Relaxed structures from a DFT study of the aqueous cleavage of the Ga-As bond of Ga(OH)2(H2O)-AsH2 (a cluster model of GaAs) by OH⁻; no further explicit waters, hydrolysis

They can include metastable forms and fragments. Learned potentials proposed many of the starting structures.

The reactants' complex (1 As, 1 Ga, 7 H and 4 O atoms, charge -1, singlet), relaxed in B3LYP-D4 in a continuum of water:
13
pbc="F F F"
O 1.348 1.18 0.302
Ga 0.071 0.108 -0.607
O -1.292 -0.299 0.662
O -0.315 1.528 2.493
As 1.05 -1.825 -1.757
O -0.714 1.431 -1.691
H 2.139 0.666 0.518
H -1.228 -1.225 0.939
H -0.859 0.844 2.035
H 0.435 1.584 1.855
H -0.313 -2.42 -2.106
H 1.156 -2.647 -0.473
H -1.477 1.076 -2.169

The products' complex (1 As, 1 Ga, 7 H and 4 O atoms, charge -1, singlet), relaxed in B3LYP-D4 in a continuum of water:
13
pbc="F F F"
O -0.147 0.317 -1.904
Ga -0.409 1.303 -0.337
O -1.726 0.558 0.758
O -0.959 3.016 -0.826
As 0.852 -2.33 0.319
O 1.138 1.461 0.697
H 0.218 -0.552 -1.67
H -2.459 0.208 0.232
H -0.479 -2.687 0.968
H -0.348 3.413 -1.463
H 1.372 -1.63 1.57
H 1.496 -3.662 0.691
H 1.451 0.584 0.966

An intermediate (1 As, 1 Ga, 7 H and 4 O atoms, charge -1, singlet), relaxed in B3LYP-D4 in a continuum of water:
13
pbc="F F F"
O 0.031 1.977 -2.204
Ga 0.216 0.915 -0.718
O 1.853 0.076 -0.588
O -1.017 -0.63 -0.892
As -0.414 -2.098 1.836
O -0.383 1.896 0.725
H 0.469 1.593 -2.978
H 1.796 -0.627 0.081
H -1.958 -0.385 -0.938
H -0.899 -1.203 0.003
H -0.356 -0.76 2.585
H 1.1 -2.079 1.581
H -0.438 1.325 1.507

A reactant or product on its own (1 H and 1 O atoms, charge -1, singlet), relaxed in B3LYP-D4 in a continuum of water:
2
pbc="F F F"
O -0.469 0.1 -0.065
H 0.469 -0.1 0.065
